Relaxed surfaces of NbTi4C3N2 (R-3m)

Miller indices refer to the conventional cell with roughly a = 3.1 Å, c = 37.4 Å. A slab's termination, or an adsorbate's site, needn't be the most stable one. Unless it was free, the lattice is the bulk crystal's, which may come from another functional.

A (1 0 -1 10) slab (15 C, 10 N, 5 Nb and 20 Ti atoms), relaxed in r2SCAN:
50
Lattice="3.0563 0 0 0 15.296 0 0 0 23.5327" pbc="T T F"
C 0 6.202 7.299
C 0 2.981 7.387
Nb 1.528 4.578 7.477
Ti 1.528 7.718 7.508
N 0 9.274 7.483
C 0 12.262 7.486
N 0 15.284 7.503
Ti 1.528 1.501 7.598
Ti 1.528 10.78 7.624
Ti 1.528 13.787 7.603
C 1.528 7.738 9.537
N 1.528 1.529 9.571
Ti 0 3.063 9.621
C 1.528 4.533 9.559
Nb 0 6.133 9.581
Ti 0 9.201 9.641
N 1.528 10.756 9.605
C 1.528 13.785 9.631
Ti 0 12.303 9.688
Ti 0 15.278 9.673
N 0 3.05 11.741
Ti 1.528 4.587 11.702
C 0 9.266 11.742
C 0 0.015 11.766
Ti 1.528 1.513 11.754
C 0 6.06 11.79
Nb 1.528 7.663 11.766
Ti 1.528 10.739 11.831
N 0 12.276 11.791
Ti 1.528 13.812 11.779
Ti 0 3.023 13.845
Ti 0 0.048 13.86
C 1.528 1.54 13.902
N 1.528 4.569 13.927
Ti 0 6.124 13.892
Ti 0 12.262 13.912
C 1.528 7.588 13.996
Nb 0 9.193 13.951
C 1.528 10.792 13.974
N 1.528 13.796 13.961
Ti 1.528 1.539 15.929
Ti 1.528 4.546 15.908
Ti 1.528 13.824 15.935
N 0 0.041 16.029
C 0 3.063 16.047
N 0 6.051 16.05
Ti 1.528 7.607 16.025
Nb 1.528 10.747 16.056
C 0 12.345 16.146
C 0 9.123 16.233
